Relaxed structures from a DFT study of a free-standing (101) film of 8 cation layers cut from polar orthorhombic (Pca21) Hf0.5Zr0.5O2; polar axis c, Hf and Zr in alternate planes, with 2 H2O taken up on each face and 1 × (H⁺ taken off on the positive face and H⁺ added on the negative face) per 37 Å² cell

They can include metastable forms, forms that only their symmetry keeps from distorting, and reference structures, such as a clean host or a free molecule. Many lattices were held, and may come from another functional. Learned potentials proposed many of the starting structures, and made any amorphous part.

A film (8 H, 8 Hf, 36 O and 8 Zr atoms), relaxed in r2SCAN+rVV10:
60
Lattice="5.0387 0 0 0 7.3042 0 0 0 32.1" pbc="T T F"
H 1.861 4.494 7.013
O 1.274 4.235 7.722
H 4.562 1.358 8.277
O 4.858 0.54 8.686
H 3.418 6.094 9.004
O 2.695 5.917 9.626
Zr 1.258 4.013 9.672
O 2.182 2.075 9.808
O 4.496 3.361 9.937
Hf 1.268 0.267 10.021
O 0.334 5.832 10.608
Zr 3.614 2.252 11.395
O 0.311 1.156 11.612
O 2.265 4.004 11.562
O 2.689 0.167 11.663
Hf 3.697 5.58 11.728
O 4.628 3.922 12.566
Zr 1.342 0.317 13.331
O 2.711 2.084 13.354
O 4.653 6.544 13.39
Hf 1.343 3.727 13.549
O 2.307 5.611 13.491
O 0.373 1.998 14.308
Zr 3.7 5.717 15.116
O 2.325 0.189 15.203
O 0.396 4.666 15.243
Hf 3.684 1.83 15.34
O 2.727 3.708 15.301
O 4.687 0.1 16.09
Zr 1.347 3.828 16.945
O 4.656 2.752 17.029
O 2.727 5.596 17.016
O 2.307 1.823 17.117
Hf 1.36 7.233 17.171
O 0.362 5.515 17.921
Zr 3.702 1.944 18.741
O 2.332 3.718 18.842
O 0.37 0.833 18.86
O 2.737 7.235 18.924
Hf 3.693 5.346 18.989
O 4.695 3.614 19.722
Zr 1.343 0.049 20.568
O 2.663 1.806 20.603
O 2.233 5.398 20.707
O 4.631 6.233 20.726
Hf 1.386 3.463 20.819
O 0.326 1.732 21.56
O 2.839 3.525 22.408
Zr 3.563 5.512 22.373
O 0.397 4.455 22.51
O 2.362 7.298 22.48
Hf 3.659 1.62 22.554
H 0.519 3.913 23.299
H 0.575 7.138 23.394
O 4.643 7.144 23.441
O 4.056 2.438 24.418
O 3.4 4.941 24.579
H 3.636 3.955 24.663
H 4.48 1.857 25.054
H 4.025 5.468 25.087

A film (8 H, 8 Hf, 36 O and 8 Zr atoms), relaxed in r2SCAN+rVV10:
60
Lattice="5.0387 0 0 0 7.3042 0 0 0 32.2" pbc="T T F"
H 2.035 4.121 7.01
O 1.537 4.127 7.825
H 4.501 7.289 8.314
O 0.118 0.611 8.635
H 4.473 2.617 9.111
Zr 1.486 4.119 9.764
O 4.6 3.235 9.855
O 2.699 5.87 9.852
O 2.303 2.045 9.965
Hf 1.403 0.179 10.097
O 0.317 5.771 10.634
Zr 3.654 2.189 11.57
O 0.333 1.079 11.671
O 2.348 3.965 11.677
O 2.732 0.182 11.832
Hf 3.696 5.605 11.76
O 4.71 3.873 12.51
Zr 1.327 0.301 13.432
O 2.709 2.091 13.475
O 4.673 6.501 13.489
Hf 1.345 3.726 13.628
O 2.31 5.595 13.588
O 0.345 1.991 14.37
Zr 3.693 5.713 15.207
O 2.321 0.188 15.304
O 0.372 4.628 15.32
Hf 3.68 1.827 15.448
O 2.721 3.705 15.407
O 4.688 0.094 16.178
Zr 1.34 3.827 17.038
O 4.655 2.739 17.131
O 2.714 5.595 17.114
O 2.299 1.819 17.221
Hf 1.353 7.23 17.271
O 0.346 5.508 18.008
Zr 3.693 1.941 18.843
O 2.321 3.716 18.94
O 0.357 0.824 18.96
O 2.727 7.231 19.026
Hf 3.682 5.343 19.086
O 4.684 3.611 19.821
Zr 1.331 0.044 20.668
O 2.65 1.803 20.703
O 2.22 5.394 20.807
O 4.62 6.227 20.825
Hf 1.374 3.46 20.918
O 0.312 1.729 21.658
O 2.825 3.522 22.509
Zr 3.549 5.509 22.474
O 0.384 4.452 22.61
O 2.348 7.295 22.58
Hf 3.646 1.616 22.653
H 0.509 3.911 23.4
H 0.561 7.135 23.493
O 4.629 7.141 23.54
O 4.037 2.432 24.519
O 3.386 4.935 24.679
H 3.62 3.949 24.764
H 4.459 1.851 25.156
H 4.011 5.461 25.19

A film (8 H, 8 Hf, 36 O and 8 Zr atoms), relaxed in r2SCAN+rVV10:
60
Lattice="5.0387 0 0 0 7.3042 0 0 0 32.2" pbc="T T F"
H 2.013 4.107 7.01
O 1.52 4.122 7.829
H 4.472 7.286 8.344
O 0.089 0.612 8.657
H 4.464 2.612 9.119
Zr 1.475 4.117 9.768
O 4.588 3.234 9.861
O 2.688 5.867 9.855
O 2.291 2.041 9.968
Hf 1.392 0.177 10.103
O 0.308 5.767 10.641
Zr 3.644 2.185 11.574
O 0.325 1.078 11.678
O 2.338 3.96 11.68
O 2.723 0.178 11.835
Hf 3.686 5.6 11.764
O 4.7 3.869 12.515
Zr 1.319 0.297 13.436
O 2.701 2.086 13.479
O 4.664 6.497 13.491
Hf 1.337 3.721 13.631
O 2.302 5.591 13.59
O 0.339 1.987 14.375
Zr 3.686 5.709 15.208
O 2.315 0.183 15.306
O 0.367 4.625 15.322
O 2.715 3.701 15.408
Hf 3.673 1.822 15.451
O 4.683 0.09 16.18
Zr 1.335 3.823 17.039
O 4.65 2.735 17.132
O 2.709 5.59 17.115
O 2.295 1.815 17.222
Hf 1.348 7.225 17.272
O 0.342 5.504 18.009
Zr 3.689 1.937 18.844
O 2.316 3.711 18.94
O 0.353 0.82 18.96
O 2.723 7.226 19.026
Hf 3.677 5.338 19.086
O 4.68 3.607 19.821
Zr 1.328 0.039 20.668
O 2.646 1.798 20.703
O 2.216 5.389 20.806
O 4.616 6.222 20.824
Hf 1.37 3.455 20.918
O 0.309 1.724 21.658
O 2.823 3.518 22.506
Zr 3.547 5.503 22.473
O 0.381 4.447 22.611
O 2.344 7.289 22.58
Hf 3.642 1.611 22.652
H 0.504 3.905 23.401
H 0.558 7.13 23.491
O 4.626 7.136 23.537
O 4.028 2.427 24.519
O 3.38 4.931 24.678
H 3.612 3.944 24.762
H 4.45 1.846 25.157
H 4.004 5.455 25.19
